Relaxed surfaces of Ti5O4 (I4/m)

Miller indices refer to the conventional cell with roughly a = 6.6 Å, c = 4.1 Å. A slab's termination, or an adsorbate's site, needn't be the most stable one. Unless it was free, the lattice is the bulk crystal's, which may come from another functional.

A (130) slab with N added as an adsorbate (1 N, 32 O and 40 Ti atoms), relaxed in RPBE with the first 36 atoms held:
73
Lattice="8.5223 0 0 2.1306 10.6883 0 0 0 21.4365" pbc="T T F"
O 2.131 10.68 5.831
O 6.392 10.68 5.831
O 2.131 2.044 5.899
O 6.392 2.044 5.899
O 4.261 8.489 5.929
O 8.522 8.489 5.929
O 4.261 4.212 6.131
O 8.522 4.212 6.131
Ti 4.261 10.651 6.235
Ti 8.522 10.651 6.235
Ti 4.261 2.006 6.377
Ti 8.522 2.006 6.377
Ti 4.261 6.372 6.419
Ti 8.522 6.372 6.419
Ti 2.131 8.608 6.363
Ti 6.392 8.608 6.363
Ti 2.131 4.114 6.499
Ti 6.392 4.114 6.499
Ti 2.131 2.083 8.222
Ti 6.392 2.083 8.222
Ti 2.131 6.406 8.232
Ti 6.392 6.406 8.232
Ti 4.261 8.525 8.179
Ti 8.522 8.525 8.179
Ti 2.131 10.667 8.181
Ti 6.392 10.667 8.181
Ti 4.261 4.297 8.4
Ti 8.522 4.297 8.4
O 4.261 2.126 8.506
O 8.522 2.126 8.506
O 2.131 8.536 8.486
O 6.392 8.536 8.486
O 2.131 4.277 8.604
O 6.392 4.277 8.604
O 4.261 6.397 8.591
O 8.522 6.397 8.591
O 8.523 0.026 10.316
O 4.261 0.093 10.431
O 2.139 2.125 10.431
O 6.384 2.137 10.431
O 2.129 6.421 10.44
O 4.271 8.487 10.408
O 8.512 8.509 10.398
O 6.391 6.448 10.522
Ti 4.232 10.644 10.509
Ti 8.551 10.653 10.499
Ti 8.522 2.219 10.725
Ti 4.26 2.368 10.682
Ti 2.119 4.276 10.717
Ti 6.403 4.296 10.737
Ti 4.241 6.275 10.736
Ti 8.543 6.315 10.748
Ti 2.134 8.576 10.675
Ti 6.389 8.614 10.699
Ti 8.518 0.15 12.43
Ti 2.102 2.267 12.537
Ti 6.423 2.29 12.533
Ti 2.129 6.382 12.55
Ti 4.324 8.612 12.53
Ti 8.459 8.608 12.529
Ti 6.393 10.578 12.517
Ti 6.4 6.533 12.627
Ti 4.269 4.327 12.688
Ti 8.516 4.343 12.708
O 2.136 0.092 12.784
O 6.383 0.099 12.772
O 4.269 2.156 12.844
N 6.392 8.573 12.925
O 8.515 2.245 13.047
O 4.234 6.467 12.964
O 8.561 6.473 12.993
O 2.146 4.273 13.102
O 6.383 4.349 13.067

A (130) slab (32 O and 40 Ti atoms), relaxed in RPBE with the first 36 atoms held:
72
Lattice="8.5223 0 0 2.1306 10.6883 0 0 0 21.4365" pbc="T T F"
O 2.131 10.68 5.831
O 6.392 10.68 5.831
O 2.131 2.044 5.899
O 6.392 2.044 5.899
O 4.261 8.489 5.929
O 8.522 8.489 5.929
O 4.261 4.212 6.131
O 8.522 4.212 6.131
Ti 4.261 10.651 6.235
Ti 8.522 10.651 6.235
Ti 4.261 2.006 6.377
Ti 8.522 2.006 6.377
Ti 4.261 6.372 6.419
Ti 8.522 6.372 6.419
Ti 2.131 8.608 6.363
Ti 6.392 8.608 6.363
Ti 2.131 4.114 6.499
Ti 6.392 4.114 6.499
Ti 2.131 2.083 8.222
Ti 6.392 2.083 8.222
Ti 2.131 6.406 8.232
Ti 6.392 6.406 8.232
Ti 4.261 8.525 8.179
Ti 8.522 8.525 8.179
Ti 2.131 10.667 8.181
Ti 6.392 10.667 8.181
Ti 4.261 4.297 8.4
Ti 8.522 4.297 8.4
O 4.261 2.126 8.506
O 8.522 2.126 8.506
O 2.131 8.536 8.486
O 6.392 8.536 8.486
O 2.131 4.277 8.604
O 6.392 4.277 8.604
O 4.261 6.397 8.591
O 8.522 6.397 8.591
O 0.003 -0.001 10.335
O 4.26 8.564 10.349
O 8.522 8.566 10.347
O 6.394 10.684 10.334
O 2.129 2.149 10.43
O 6.392 2.151 10.432
O 2.131 6.426 10.452
O 6.391 6.427 10.45
Ti 4.263 10.665 10.538
Ti 8.525 10.666 10.538
Ti 4.261 2.192 10.715
Ti 8.522 2.194 10.717
Ti 2.13 8.558 10.707
Ti 6.391 8.557 10.707
Ti 2.132 4.295 10.756
Ti 6.388 4.297 10.756
Ti 4.26 6.435 10.756
Ti 8.522 6.435 10.755
Ti 4.255 0.157 12.44
Ti 8.516 0.158 12.438
Ti 4.261 8.588 12.519
Ti 8.518 8.591 12.518
Ti 2.135 2.268 12.558
Ti 6.381 2.265 12.558
Ti 2.127 6.36 12.573
Ti 6.39 6.351 12.571
Ti 4.257 4.312 12.704
Ti 8.521 4.312 12.701
O 2.126 0.061 12.802
O 6.385 0.06 12.805
O 4.258 2.229 13.048
O 8.518 2.23 13.028
O 4.259 6.47 13.011
O 8.52 6.47 13.011
O 2.128 4.285 13.104
O 6.389 4.283 13.102
